Relaxed point defects in Mg3ZnO4 (Cm)

Each is one defect in a periodic cell, named by the atoms that it adds and removes. Nearby atoms may have rearranged, and its site needn't be the most stable one. Unless it was free, the lattice is the bulk crystal's, which may come from another functional.

One O vacancy (Mg30O39Zn10), relaxed in r2SCAN:
79
Lattice="3.101 -8.1859 4.937 3.101 8.1859 4.937 0.7479 0 19.7813" pbc="T T T"
O 1.368 -1.627 3.966
O 1.368 1.627 3.966
Mg 0.416 0 4.518
Mg 3.099 -1.642 4.939
Mg 3.099 1.642 4.939
O 3.111 -6.566 6.031
O 3.096 -3.276 6.03
O 3.09 0 6.021
O 3.096 3.276 6.03
O 3.111 6.566 6.031
Mg 1.706 -3.274 7.424
Mg 1.714 0 7.43
Mg 1.706 3.274 7.424
O 1.772 -1.639 8.521
O 1.772 1.639 8.521
O 4.473 -3.274 8.941
O 4.442 0 8.925
O 4.473 3.274 8.941
Mg 3.526 -4.921 9.44
Mg 3.526 4.921 9.44
Mg 3.509 -1.644 9.461
Mg 3.509 1.644 9.461
Mg 6.183 0 9.866
O 3.079 -4.915 11.377
O 3.085 -1.637 11.395
O 3.085 1.637 11.395
O 3.079 4.915 11.377
Zn 2.111 -3.277 11.957
Zn 2.122 0 11.951
Zn 2.111 3.277 11.957
Mg 4.831 -1.636 12.367
Mg 4.831 1.636 12.367
O 4.882 -3.278 13.454
O 4.875 0 13.461
O 4.882 3.278 13.454
O 1.739 -3.291 13.9
O 1.716 0 13.887
O 1.739 3.291 13.9
Mg 3.475 -6.546 14.831
Mg 3.49 -3.282 14.835
Mg 3.474 0 14.827
Mg 3.49 3.282 14.835
Mg 3.475 6.546 14.831
O 3.462 -4.918 15.927
O 3.458 -1.637 15.917
O 3.458 1.637 15.917
O 3.462 4.918 15.927
O 6.185 0 16.325
Zn 5.21 -1.637 16.878
Zn 5.21 1.637 16.878
Mg 2.076 -1.648 17.321
Mg 2.076 1.648 17.321
O 2.15 -3.284 18.405
O 2.146 0 18.405
O 2.15 3.284 18.405
O 4.826 -1.627 18.825
O 4.826 1.627 18.825
Mg 3.873 0 19.322
Mg 3.899 -6.532 19.375
Mg 3.873 -3.264 19.364
Mg 3.873 3.264 19.364
Mg 3.899 6.532 19.375
O 6.542 0 20.86
O 3.448 -6.529 21.294
O 3.428 -3.187 21.291
O 3.428 3.187 21.291
O 3.448 6.529 21.294
Zn 2.566 -1.385 21.792
Zn 2.566 1.385 21.792
Mg 5.165 -3.261 22.257
Mg 5.256 0 22.328
Mg 5.165 3.261 22.257
O 5.272 -1.641 23.367
O 5.272 1.641 23.367
Mg 3.87 -4.924 24.74
Mg 3.87 4.924 24.74
Zn 5.589 -3.326 26.785
Zn 5.582 0 26.77
Zn 5.589 3.326 26.785
